Relaxed crystal structures

WMoC (Pna21), relaxed in r2SCAN:
{"group": "Pna2_1", "cell": {"a": 5.205, "b": 6.068, "c": 4.72}, "sites": [["Mo", "4a", 0.0794, 0.8726, 0.25], ["W", "4a", 0.9191, 0.6269, 0.7604], ["C", "4a", 0.2505, 0.1283, 0.0067]]}

MoReB (Ima2), relaxed in r2SCAN:
{"group": "Ima2", "cell": {"a": 4.647, "b": 5.515, "c": 5.517}, "sites": [["Mo", "4b", 0.25, 0.1665, 0.668], ["Re", "4b", 0.25, 0.8292, 0.3312], ["B", "4a", 0, 0, 0.0021]]}

MoReOs (Ama2), relaxed in r2SCAN:
{"group": "Ama2", "cell": {"a": 4.448, "b": 4.797, "c": 8.315}, "sites": [["Mo", "4b", 0.25, 0.1725, 0], ["Re", "4b", 0.25, 0.1677, 0.3303], ["Os", "4b", 0.25, 0.1659, 0.6668]]}

MoReOs (Amm2), relaxed in r2SCAN:
{"group": "Amm2", "cell": {"a": 4.463, "b": 2.738, "c": 14.539}, "sites": [["Mo", "2a", 0, 0, 0], ["Re", "2a", 0, 0, 0.3273], ["Os", "2a", 0, 0, 0.667], ["Mo", "2b", 0.5, 0, 0.1099], ["Re", "2b", 0.5, 0, 0.4357], ["Os", "2b", 0.5, 0, 0.7779]]}

MoOsIr (P2/m), relaxed in r2SCAN:
{"group": "P2/m", "cell": {"a": 4.795, "b": 2.749, "c": 13.185, "beta": 89.99}, "sites": [["Mo", "2m", 0.1704, 0, 0.0826], ["Ir", "2n", 0.6728, 0.5, 0.0852], ["Mo", "2m", 0.8326, 0, 0.2521], ["Ir", "2n", 0.3269, 0.5, 0.2546], ["Os", "2m", 0.164, 0, 0.4186], ["Os", "2n", 0.6709, 0.5, 0.4195]]}

MoReN (P-6m2), relaxed in r2SCAN:
{"group": "P-6m2", "cell": {"a": 2.855, "c": 9.9}, "sites": [["N", "1c", "1/3", "2/3", 0], ["Mo", "2i", "2/3", "1/3", 0.1425], ["Re", "2h", "1/3", "2/3", 0.3579], ["N", "1f", "2/3", "1/3", 0.5]]}

MoReN (P3m1), relaxed in r2SCAN:
{"group": "P3m1", "cell": {"a": 2.824, "c": 10.098}, "sites": [["Re", "1a", 0, 0, 0], ["N", "1b", "1/3", "2/3", 0.1394], ["Mo", "1a", 0, 0, 0.2819], ["N", "1c", "2/3", "1/3", 0.4245], ["Mo", "1a", 0, 0, 0.5605], ["Re", "1c", "2/3", "1/3", 0.783]]}

MoOsB (Pnma), relaxed in r2SCAN:
{"group": "Pnma", "cell": {"a": 5.911, "b": 3.525, "c": 6.872}, "sites": [["Mo", "4c", 0.0236, 0.25, 0.1736], ["Os", "4c", 0.1542, 0.25, 0.558], ["B", "4c", 0.7752, 0.25, 0.6302]]}
